Relaxed structures: Pm-3m LiTl(100) on I4/mcm Ba3SiO5(001)

9 cells of LiTl(100) on 2 of Ba3SiO5(001), with [001] along [110]; the film is strained by −0.3% and −0.3% in the plane and +0.5% along its normal. The learned potential PET-MAD placed the film on the substrate, for up to three pairs of terminations. DFT then relaxed up to 6 Å on each side of the interface, with the rest of the substrate held and the rest of the film rigid, and the same atoms of each slab alone.

The interface (48 Ba, 36 Li, 80 O, 16 Si and 36 Tl atoms), relaxed in r2SCAN+rVV10:
216
Lattice="7.2517 7.2517 0 -7.2517 7.2517 0 0 0 50.4" pbc="T T F"
O -0.014 7.24 6.931
O 7.238 7.24 6.931
Ba -1.165 1.927 6.994
Ba 1.157 5.317 6.99
Ba -1.165 9.179 6.994
Ba 1.157 12.569 6.99
O 0.989 2.771 8.607
O -0.985 4.454 8.591
O 0.989 10.022 8.607
O -0.985 11.706 8.591
O -4.509 6.19 8.685
O 2.743 6.19 8.685
O -2.739 8.317 8.699
O 4.512 8.317 8.699
Si 0.001 3.621 9.592
Si -3.626 7.249 9.57
Si 3.626 7.249 9.57
Si 0.001 10.873 9.592
Ba 0.002 0.002 9.715
Ba -3.626 3.628 9.664
Ba 3.626 3.628 9.664
Ba 0.002 7.253 9.715
O -0.877 2.658 10.602
O 0.877 4.599 10.59
O -2.651 6.378 10.596
O 4.601 6.378 10.596
O -4.601 8.111 10.602
O 2.65 8.111 10.602
O -0.877 9.91 10.602
O 0.876 11.85 10.59
O 0 0 12.404
Ba 1.318 2.308 12.404
O -3.626 3.626 12.404
O 3.626 3.626 12.404
Ba -1.318 4.944 12.404
Ba -4.944 5.934 12.404
Ba 2.308 5.934 12.404
O 0 7.252 12.404
Ba -2.308 8.57 12.404
Ba 4.944 8.57 12.404
Ba 1.318 9.559 12.404
Ba -1.318 12.196 12.404
O -0.929 2.697 14.231
O 0.929 4.555 14.231
O -2.697 6.323 14.231
O 4.555 6.323 14.231
O -4.555 8.181 14.231
O 2.697 8.181 14.231
O -0.929 9.949 14.231
O 0.929 11.806 14.231
Ba 0 0 15.215
Ba -3.626 3.626 15.215
Si 0 3.626 15.215
Ba 3.626 3.626 15.215
Si -3.626 7.252 15.215
Ba 0 7.252 15.215
Si 3.626 7.252 15.215
Si 0 10.878 15.215
O 0.929 2.697 16.198
O -0.929 4.555 16.198
O -4.555 6.323 16.198
O 2.697 6.323 16.198
O -2.697 8.181 16.198
O 4.555 8.181 16.198
O 0.929 9.949 16.198
O -0.929 11.806 16.198
O 0 0 18.025
Ba -1.318 2.308 18.025
O -3.626 3.626 18.025
O 3.626 3.626 18.025
Ba 1.318 4.944 18.025
Ba -2.308 5.934 18.025
Ba 4.944 5.933 18.025
O 0 7.252 18.025
Ba -4.944 8.57 18.025
Ba 2.308 8.57 18.025
Ba -1.318 9.559 18.025
Ba 1.318 12.196 18.025
O 0.929 2.697 19.851
O -0.929 4.555 19.851
O -4.555 6.323 19.851
O 2.697 6.323 19.851
O -2.697 8.181 19.851
O 4.555 8.181 19.851
O 0.929 9.949 19.851
O -0.929 11.806 19.851
Ba 0 0 20.835
Ba -3.626 3.626 20.835
Si 0 3.626 20.835
Ba 3.626 3.626 20.835
Si -3.626 7.252 20.835
Ba 0 7.252 20.835
Si 3.626 7.252 20.835
Si 0 10.878 20.835
O -0.929 2.697 21.819
O 0.929 4.555 21.819
O -2.697 6.323 21.819
O 4.555 6.323 21.819
O -4.555 8.181 21.819
O 2.697 8.181 21.819
O -0.929 9.949 21.819
O 0.929 11.806 21.819
Ba -4.93 5.941 23.645
Ba 2.309 5.948 23.638
Ba -2.321 8.564 23.643
Ba 4.95 8.551 23.64
Ba 1.294 9.566 23.649
Ba 1.301 2.328 23.652
O 3.625 3.638 23.685
Ba -1.304 4.926 23.665
O -7.234 7.251 23.735
O -0.019 7.251 23.744
O 3.634 10.864 23.688
Ba -1.287 12.188 23.651
O -0.922 2.712 25.438
O 0.936 4.539 25.432
O 4.545 6.313 25.434
O -4.511 8.216 25.436
O 2.717 8.176 25.428
O -0.974 10.016 25.419
O 0.989 11.738 25.425
O -2.759 6.283 25.485
Ba 3.641 3.656 26.288
Ba 3.614 10.833 26.293
Ba -0.026 7.235 26.372
Si 3.631 7.247 26.432
Ba -7.213 7.28 26.38
Si 0.008 10.873 26.446
Si 0.01 3.626 26.464
Si -3.643 7.269 26.464
O 0.985 2.639 27.327
O -0.961 4.618 27.325
O 0.914 9.817 27.299
O -0.894 11.919 27.315
O 2.716 6.323 27.423
O -2.678 8.152 27.447
O 4.548 8.18 27.415
O -4.621 6.426 27.47
Ba -2.492 5.584 29.009
Ba 4.907 5.701 29.015
Ba 2.378 8.792 29.012
Ba -4.758 8.959 29.067
O 3.287 10.981 29.739
O -3.343 10.856 29.852
Li 1.893 11.852 30.557
Li -2.009 10.066 30.849
Li 3.119 4.421 31.28
Li 3.954 10.296 31.286
Li 0.845 7.186 31.828
Li 5.994 7.659 31.774
Li 0.821 2.51 32.13
Li -3.605 7.322 32.105
Li -1.212 5.081 32.261
Tl 3.456 7.369 32.674
Tl 0.983 9.91 32.751
Tl -6.133 7.082 32.887
Tl -1.321 12.205 32.874
Tl -3.863 4.884 33.417
Tl -1.321 7.673 33.394
Tl -3.791 9.802 33.435
Tl -1.559 2.566 33.511
Tl 1.261 4.949 33.474
Li 5.907 7.298 34.894
Li 1.16 7.484 34.931
Li 3.653 5.123 34.992
Li 3.267 9.67 34.989
Li -1.268 9.992 35.036
Li 0.959 12.201 35.012
Li 0.999 2.476 35.122
Li -3.857 7.359 35.085
Li -1.348 5.039 35.153
Tl -1.37 2.572 36.801
Tl -3.788 4.989 36.801
Tl 1.047 4.989 36.801
Tl -6.205 7.407 36.801
Tl -1.371 7.407 36.801
Tl 3.464 7.407 36.801
Tl -3.788 9.824 36.801
Tl 1.047 9.824 36.801
Tl -1.37 12.241 36.801
Li 1.047 2.572 38.526
Li -1.371 4.989 38.526
Li 3.464 4.989 38.526
Li -3.788 7.407 38.526
Li 1.047 7.407 38.526
Li 5.881 7.407 38.526
Li -1.37 9.824 38.526
Li 3.464 9.824 38.526
Li 1.047 12.241 38.526
Tl -1.377 2.567 40.239
Tl -3.794 4.984 40.239
Tl 1.04 4.984 40.239
Tl -6.211 7.402 40.239
Tl -1.377 7.402 40.239
Tl 3.458 7.402 40.239
Tl -3.794 9.819 40.239
Tl 1.04 9.819 40.239
Tl -1.377 12.236 40.239
Li 1.042 2.569 41.814
Li -1.375 4.986 41.814
Li 3.459 4.986 41.814
Li -3.792 7.403 41.814
Li 1.042 7.403 41.814
Li 5.877 7.403 41.814
Li -1.375 9.82 41.814
Li 3.46 9.82 41.814
Li 1.042 12.238 41.814
Tl -1.38 2.562 43.689
Tl -3.798 4.979 43.689
Tl 1.037 4.979 43.689
Tl -6.215 7.397 43.689
Tl -1.38 7.397 43.689
Tl 3.454 7.397 43.689
Tl -3.798 9.814 43.689
Tl 1.037 9.814 43.689
Tl -1.38 12.231 43.689

The strained slab of Pm-3m LiTl(100) alone (36 Li and 36 Tl atoms), relaxed in r2SCAN+rVV10:
72
Lattice="7.2517 7.2517 0 -7.2517 7.2517 0 0 0 25.6" pbc="T T F"
Li 1.066 2.577 6.79
Li -1.351 4.995 6.79
Li 3.483 4.995 6.79
Li -3.769 7.412 6.79
Li 1.066 7.412 6.79
Li 5.9 7.412 6.79
Li -1.351 9.829 6.79
Li 3.483 9.829 6.79
Li 1.066 12.246 6.79
Tl -1.351 2.577 8.36
Tl -3.768 4.995 8.36
Tl 1.067 4.995 8.36
Tl -6.185 7.412 8.36
Tl -1.351 7.412 8.36
Tl 3.484 7.412 8.36
Tl -3.768 9.829 8.36
Tl 1.067 9.829 8.36
Tl -1.351 12.246 8.36
Li 1.068 2.578 10.133
Li -1.349 4.995 10.133
Li 3.485 4.995 10.133
Li -3.766 7.412 10.133
Li 1.068 7.412 10.133
Li 5.903 7.412 10.133
Li -1.349 9.829 10.133
Li 3.485 9.829 10.133
Li 1.068 12.247 10.133
Tl -1.347 2.578 11.786
Tl -3.764 4.995 11.786
Tl 1.07 4.995 11.786
Tl -6.182 7.412 11.786
Tl -1.347 7.412 11.786
Tl 3.487 7.412 11.786
Tl -3.764 9.829 11.786
Tl 1.07 9.829 11.786
Tl -1.347 12.247 11.786
Li 1.07 2.578 13.51
Li -1.347 4.995 13.51
Li 3.487 4.995 13.51
Li -3.764 7.412 13.51
Li 1.07 7.412 13.51
Li 5.904 7.412 13.51
Li -1.347 9.829 13.51
Li 3.487 9.829 13.51
Li 1.07 12.247 13.51
Tl -1.354 2.573 15.224
Tl -3.771 4.99 15.224
Tl 1.064 4.99 15.224
Tl -6.188 7.407 15.224
Tl -1.354 7.407 15.224
Tl 3.481 7.407 15.224
Tl -3.771 9.824 15.224
Tl 1.064 9.824 15.224
Tl -1.354 12.242 15.224
Li 1.066 2.574 16.799
Li -1.352 4.991 16.799
Li 3.483 4.991 16.799
Li -3.769 7.409 16.799
Li 1.065 7.408 16.799
Li 5.9 7.409 16.799
Li -1.352 9.826 16.799
Li 3.483 9.826 16.799
Li 1.065 12.243 16.799
Tl -1.357 2.568 18.674
Tl -3.774 4.985 18.674
Tl 1.06 4.985 18.674
Tl -6.192 7.402 18.674
Tl -1.357 7.402 18.674
Tl 3.477 7.402 18.674
Tl -3.774 9.819 18.674
Tl 1.06 9.819 18.674
Tl -1.357 12.237 18.674

The interface (48 Ba, 36 Li, 80 O, 16 Si and 36 Tl atoms), relaxed in r2SCAN+rVV10:
216
Lattice="7.2517 7.2517 0 -7.2517 7.2517 0 0 0 50.4" pbc="T T F"
Ba -1.165 1.927 6.829
Ba 1.157 5.317 6.825
O -0.014 7.24 6.765
O 7.238 7.24 6.765
Ba -1.165 9.179 6.829
Ba 1.157 12.569 6.825
O 0.989 2.771 8.441
O -0.985 4.454 8.425
O 0.989 10.022 8.441
O -0.985 11.706 8.425
O -4.509 6.19 8.519
O 2.743 6.19 8.519
O -2.739 8.317 8.533
O 4.512 8.317 8.533
Si 0.001 3.621 9.427
Si -3.626 7.249 9.404
Si 3.626 7.249 9.404
Si 0.001 10.873 9.427
Ba 0.002 0.002 9.549
Ba -3.626 3.628 9.498
Ba 3.626 3.628 9.498
Ba 0.002 7.253 9.549
O -0.877 2.658 10.437
O 0.877 4.599 10.425
O -2.651 6.378 10.43
O 4.601 6.378 10.43
O -4.601 8.111 10.437
O 2.65 8.111 10.437
O -0.877 9.91 10.437
O 0.876 11.85 10.425
O 0 0 12.239
Ba 1.318 2.308 12.239
O -3.626 3.626 12.239
O 3.626 3.626 12.239
Ba -1.318 4.944 12.239
Ba -4.944 5.934 12.239
Ba 2.308 5.934 12.239
O 0 7.252 12.239
Ba -2.308 8.57 12.239
Ba 4.944 8.57 12.239
Ba 1.318 9.559 12.239
Ba -1.318 12.196 12.239
O -0.929 2.697 14.065
O 0.929 4.555 14.065
O -2.697 6.323 14.065
O 4.555 6.323 14.065
O -4.555 8.181 14.065
O 2.697 8.181 14.065
O -0.929 9.949 14.065
O 0.929 11.806 14.065
Ba 0 0 15.049
Ba -3.626 3.626 15.049
Si 0 3.626 15.049
Ba 3.626 3.626 15.049
Si -3.626 7.252 15.049
Ba 0 7.252 15.049
Si 3.626 7.252 15.049
Si 0 10.878 15.049
O 0.929 2.697 16.033
O -0.929 4.555 16.033
O -4.555 6.323 16.033
O 2.697 6.323 16.033
O -2.697 8.181 16.033
O 4.555 8.181 16.033
O 0.929 9.949 16.033
O -0.929 11.806 16.033
O 0 0 17.859
Ba -1.318 2.308 17.859
O -3.626 3.626 17.859
O 3.626 3.626 17.859
Ba 1.318 4.944 17.859
Ba -2.308 5.934 17.859
Ba 4.944 5.933 17.859
O 0 7.252 17.859
Ba -4.944 8.57 17.859
Ba 2.308 8.57 17.859
Ba -1.318 9.559 17.859
Ba 1.318 12.196 17.859
O 0.929 2.697 19.686
O -0.929 4.555 19.686
O -4.555 6.323 19.686
O 2.697 6.323 19.686
O -2.697 8.181 19.686
O 4.555 8.181 19.686
O 0.929 9.949 19.686
O -0.929 11.806 19.686
Ba 0 0 20.669
Ba -3.626 3.626 20.669
Si 0 3.626 20.669
Ba 3.626 3.626 20.669
Si -3.626 7.252 20.669
Ba 0 7.252 20.669
Si 3.626 7.252 20.669
Si 0 10.878 20.669
O -0.929 2.697 21.653
O 0.929 4.555 21.653
O -2.697 6.323 21.653
O 4.555 6.323 21.653
O -4.555 8.181 21.653
O 2.697 8.181 21.653
O -0.929 9.949 21.653
O 0.929 11.806 21.653
Ba 1.296 2.317 23.499
O -3.621 3.645 23.5
Ba -1.295 4.937 23.5
Ba -4.942 5.945 23.49
Ba 2.319 5.934 23.484
Ba -2.309 8.559 23.49
Ba 4.934 8.57 23.484
Ba 1.311 9.584 23.507
O -3.628 10.858 23.5
Ba -1.311 12.174 23.51
O 7.234 7.25 23.579
O 0.016 7.254 23.577
O -0.981 2.772 25.268
O 0.99 4.483 25.273
O 4.442 6.231 25.294
O -2.731 6.306 25.288
O -4.524 8.196 25.287
O 2.802 8.263 25.277
O -0.945 9.983 25.277
O 0.949 11.776 25.276
Ba -3.588 3.658 26.171
Ba 7.235 7.247 26.223
Ba 0.021 7.262 26.223
Ba -3.658 10.841 26.172
Si 0.003 3.627 26.3
Si -3.626 7.253 26.295
Si 3.622 7.256 26.288
Si 0.003 10.88 26.305
O 0.907 2.563 27.147
O -0.906 4.69 27.144
O 0.953 9.867 27.166
O -0.944 11.891 27.17
O -4.56 6.352 27.29
O 2.591 6.478 27.29
O 4.652 8.052 27.275
O -2.69 8.159 27.283
Ba 4.8 5.632 28.858
Ba -2.349 5.707 28.899
Ba -4.897 8.802 28.9
Ba 2.453 8.882 28.867
O -3.34 3.529 29.421
O 3.346 3.732 29.413
Tl -2.687 3.3 31.508
Tl 2.696 3.966 31.502
Tl -0.083 1.012 31.713
Tl 0.087 6.259 31.714
Tl -0.003 10.89 31.797
Tl -4.963 6.003 31.862
Tl -2.287 8.517 31.863
Tl 4.894 6.234 32.28
Tl 2.354 8.297 32.288
Li 0 3.636 33.094
Li -2.396 5.835 33.375
Li -4.856 8.691 33.373
Li 2.365 5.788 33.711
Li 4.887 8.735 33.717
Li -2.464 10.882 33.708
Li 2.465 10.897 33.708
Li -0.046 8.482 33.845
Li 0.045 13.296 33.843
Tl 0.048 1.312 35.282
Tl -0.046 5.963 35.281
Tl -4.768 6.116 35.355
Tl -2.484 8.411 35.356
Tl 4.818 6.103 35.459
Tl 2.433 8.424 35.463
Tl 0.001 10.89 35.458
Tl 2.393 3.588 35.556
Tl -2.394 3.688 35.558
Li 0.001 3.638 37.227
Li -2.417 6.055 37.227
Li 2.418 6.055 37.227
Li -4.834 8.472 37.227
Li 0.001 8.472 37.227
Li 4.835 8.472 37.227
Li -2.416 10.889 37.227
Li 2.418 10.889 37.227
Li 0.001 13.306 37.227
Tl 0.001 1.22 38.952
Tl -2.417 3.638 38.952
Tl 2.418 3.638 38.952
Tl -4.834 6.055 38.952
Tl 0.001 6.055 38.952
Tl 4.835 6.055 38.952
Tl -2.416 8.472 38.952
Tl 2.418 8.472 38.952
Tl 0.001 10.889 38.952
Li -0.001 3.64 40.62
Li -2.418 6.058 40.62
Li 2.416 6.057 40.62
Li -4.836 8.475 40.62
Li -0.001 8.475 40.62
Li 4.833 8.475 40.62
Li -2.418 10.892 40.62
Li 2.416 10.892 40.62
Li -0.001 13.309 40.62
Tl -0.008 1.222 42.336
Tl -2.426 3.639 42.336
Tl 2.409 3.639 42.336
Tl -4.843 6.056 42.336
Tl -0.008 6.056 42.336
Tl 4.826 6.056 42.336
Tl -2.426 8.473 42.336
Tl 2.409 8.473 42.336
Tl -0.008 10.89 42.336
Li -0.011 3.638 43.814
Li -2.428 6.056 43.814
Li 2.407 6.056 43.814
Li -4.845 8.473 43.814
Li -0.011 8.473 43.814
Li 4.824 8.473 43.814
Li -2.428 10.89 43.814
Li 2.407 10.89 43.814
Li -0.011 13.307 43.814

The strained slab of Pm-3m LiTl(100) alone (36 Li and 36 Tl atoms), relaxed in r2SCAN+rVV10:
72
Lattice="7.2517 7.2517 0 -7.2517 7.2517 0 0 0 25.6" pbc="T T F"
Tl 0.003 1.222 6.793
Tl -2.415 3.64 6.793
Tl 2.418 3.639 6.793
Tl -4.832 6.057 6.794
Tl 0 6.058 6.793
Tl 4.836 6.056 6.792
Tl -2.417 8.475 6.794
Tl 2.418 8.476 6.792
Tl 0.002 10.892 6.793
Li 0.002 3.64 8.659
Li -2.415 6.057 8.661
Li 2.419 6.058 8.655
Li -4.833 8.475 8.661
Li 0.002 8.475 8.66
Li 4.836 8.474 8.657
Li -2.415 10.892 8.659
Li 2.42 10.892 8.66
Li 0.002 13.309 8.659
Tl 0.003 1.223 10.351
Tl -2.414 3.64 10.351
Tl 2.421 3.641 10.351
Tl -4.831 6.058 10.352
Tl 0.004 6.058 10.351
Tl 4.837 6.058 10.351
Tl -2.414 8.475 10.352
Tl 2.421 8.474 10.351
Tl 0.004 10.892 10.352
Li 0.005 3.641 12.1
Li -2.412 6.058 12.1
Li 2.422 6.058 12.1
Li -4.829 8.476 12.1
Li 0.005 8.476 12.1
Li 4.84 8.476 12.1
Li -2.412 10.893 12.1
Li 2.422 10.893 12.1
Li 0.005 13.31 12.1
Tl 0.005 1.224 13.824
Tl -2.412 3.641 13.824
Tl 2.422 3.641 13.824
Tl -4.829 6.058 13.824
Tl 0.005 6.058 13.824
Tl 4.84 6.058 13.824
Tl -2.412 8.476 13.824
Tl 2.422 8.476 13.824
Tl 0.005 10.893 13.824
Li 0.003 3.644 15.493
Li -2.414 6.061 15.493
Li 2.421 6.061 15.493
Li -4.831 8.479 15.493
Li 0.003 8.479 15.493
Li 4.838 8.479 15.493
Li -2.414 10.896 15.493
Li 2.421 10.896 15.493
Li 0.003 13.313 15.493
Tl -0.004 1.225 17.208
Tl -2.421 3.642 17.208
Tl 2.413 3.642 17.208
Tl -4.838 6.06 17.208
Tl -0.004 6.06 17.208
Tl 4.831 6.06 17.208
Tl -2.421 8.477 17.208
Tl 2.413 8.477 17.208
Tl -0.004 10.894 17.208
Li -0.006 3.642 18.687
Li -2.423 6.059 18.687
Li 2.411 6.059 18.687
Li -4.841 8.477 18.687
Li -0.006 8.477 18.687
Li 4.828 8.477 18.687
Li -2.423 10.894 18.687
Li 2.411 10.894 18.687
Li -0.006 13.311 18.687
